Relaxed surfaces of LaYO4 (Cm)

Miller indices refer to the conventional cell with roughly a = 6.7 Å, b = 4.0 Å, c = 6.5 Å, beta = 97.8°. A slab's termination, or an adsorbate's site, needn't be the most stable one. Unless it was free, the lattice is the bulk crystal's, which may come from another functional.

A (010) slab with H added as an adsorbate (1 H, 4 La, 16 O and 4 Y atoms, net moment 1 μB), relaxed in r2SCAN with the first 12 atoms held:
25
Lattice="6.4619 0 0 0.9291 6.5943 0 0 0 21.6126" pbc="T T F"
O 5.435 2.581 6.532
O 4.357 1.549 6.608
O 1.354 4.279 6.593
La 1.015 6.544 6.566
O 3.314 6.142 6.685
Y 3.536 3.95 6.869
Y 3.077 0.669 8.46
O 0.758 0.937 8.48
La 6.897 3.287 8.49
O 5.91 5.783 8.502
O 4.872 4.73 8.64
O 2.877 2.968 8.673
O 4.222 1.208 10.415
La 6.376 0.067 10.516
O 3.245 6.204 10.475
Y 3.586 3.852 10.63
O 1.307 4.357 10.603
O 5.758 2.65 10.726
Y 3.127 0.572 12.197
O 2.755 2.748 12.354
La 0.515 3.415 12.461
O 4.819 4.915 12.636
O 5.975 5.874 12.636
O 0.856 0.82 12.845
H 0.229 0.27 13.331

A (010) slab with H added as an adsorbate (1 H, 4 La, 16 O and 4 Y atoms, net moment 1 μB), relaxed in r2SCAN with the first 12 atoms held:
25
Lattice="6.4619 0 0 0.9291 6.5943 0 0 0 21.6126" pbc="T T F"
O 5.435 2.581 6.532
O 4.357 1.549 6.608
O 1.354 4.279 6.593
La 1.015 6.544 6.566
O 3.314 6.142 6.685
Y 3.536 3.95 6.869
Y 3.077 0.669 8.46
O 0.758 0.937 8.48
La 6.897 3.287 8.49
O 5.91 5.783 8.502
O 4.872 4.73 8.64
O 2.877 2.968 8.673
O 4.273 1.153 10.404
O 3.267 6.183 10.463
H 4.911 2.005 10.588
Y 3.555 3.983 10.555
O 1.352 4.344 10.606
La 7.383 6.585 10.559
O 5.66 3.013 10.773
Y 3.025 0.737 12.173
O 2.916 2.889 12.393
O 0.874 1.026 12.468
La 0.61 3.297 12.498
O 5.883 5.932 12.8
O 4.822 5.101 12.908

A (010) slab with H added as an adsorbate (1 H, 4 La, 16 O and 4 Y atoms, net moment 1 μB), relaxed in r2SCAN with the first 12 atoms held:
25
Lattice="6.4619 0 0 0.9291 6.5943 0 0 0 21.6126" pbc="T T F"
O 5.435 2.581 6.532
O 4.357 1.549 6.608
O 1.354 4.279 6.593
La 1.015 6.544 6.566
O 3.314 6.142 6.685
Y 3.536 3.95 6.869
Y 3.077 0.669 8.46
O 0.758 0.937 8.48
La 6.897 3.287 8.49
O 5.91 5.783 8.502
O 4.872 4.73 8.64
O 2.877 2.968 8.673
O 4.413 1.453 10.463
O 3.383 6.29 10.46
O 5.437 2.508 10.57
Y 3.516 4.019 10.631
O 1.202 4.274 10.583
La 7.31 6.539 10.628
O 5.151 5.368 11.858
Y 3.171 0.851 12.341
O 2.709 2.996 12.396
O 0.968 0.881 12.523
La 6.889 3.095 12.534
O 4.992 1.515 13.506
H 5.697 0.867 13.626

A (010) slab (4 La, 16 O and 4 Y atoms), relaxed in r2SCAN with the first 12 atoms held:
24
Lattice="6.4619 0 0 0.9291 6.5943 0 0 0 21.6126" pbc="T T F"
O 5.435 2.581 6.532
O 4.357 1.549 6.608
O 1.354 4.279 6.593
La 1.015 6.544 6.566
O 3.314 6.142 6.685
Y 3.536 3.95 6.869
Y 3.077 0.669 8.46
O 0.758 0.937 8.48
La 6.897 3.287 8.49
O 5.91 5.783 8.502
O 4.872 4.73 8.64
O 2.877 2.968 8.673
O 3.339 6.265 10.439
O 4.406 1.427 10.47
O 5.443 2.481 10.609
O 1.223 4.233 10.632
La 7.362 6.583 10.625
Y 3.544 3.967 10.65
Y 3.072 0.655 12.243
O 2.853 2.845 12.425
O 0.892 0.984 12.519
La 0.549 3.248 12.546
O 4.839 4.844 12.487
O 5.906 5.884 12.594

A (010) slab (4 La, 16 O and 4 Y atoms), relaxed in HSE06+D4 with the first 12 atoms held:
24
Lattice="6.4619 0 0 0.9291 6.5943 0 0 0 21.6126" pbc="T T F"
O 5.435 2.581 6.532
O 4.357 1.549 6.608
O 1.354 4.279 6.593
La 1.015 6.544 6.566
O 3.314 6.142 6.685
Y 3.536 3.95 6.869
Y 3.077 0.669 8.46
O 0.758 0.937 8.48
La 6.897 3.287 8.49
O 5.91 5.783 8.502
O 4.872 4.73 8.64
O 2.877 2.968 8.673
O 4.428 1.427 10.441
O 3.33 6.261 10.407
O 5.428 2.478 10.572
Y 3.539 3.977 10.621
O 1.221 4.242 10.594
La 7.365 6.581 10.59
Y 3.068 0.659 12.185
O 2.837 2.84 12.366
O 4.83 4.853 12.449
O 0.893 0.991 12.458
La 0.557 3.236 12.48
O 5.874 5.884 12.513

A (010) slab with H added as an adsorbate (1 H, 4 La, 16 O and 4 Y atoms, net moment 1 μB), relaxed in HSE06+D4 with the first 12 atoms held:
25
Lattice="6.4619 0 0 0.9291 6.5943 0 0 0 21.6126" pbc="T T F"
O 5.435 2.581 6.532
O 4.357 1.549 6.608
O 1.354 4.279 6.593
La 1.015 6.544 6.566
O 3.314 6.142 6.685
Y 3.536 3.95 6.869
Y 3.077 0.669 8.46
O 0.758 0.937 8.48
La 6.897 3.287 8.49
O 5.91 5.783 8.502
O 4.872 4.73 8.64
O 2.877 2.968 8.673
O 4.251 1.21 10.385
O 3.239 6.21 10.448
La 6.386 0.063 10.488
Y 3.569 3.87 10.599
O 1.296 4.36 10.563
O 5.74 2.64 10.69
Y 3.131 0.577 12.142
O 2.735 2.74 12.288
La 0.509 3.409 12.398
O 4.824 4.927 12.589
O 5.964 5.863 12.578
O 0.855 0.829 12.792
H 0.239 0.276 13.283
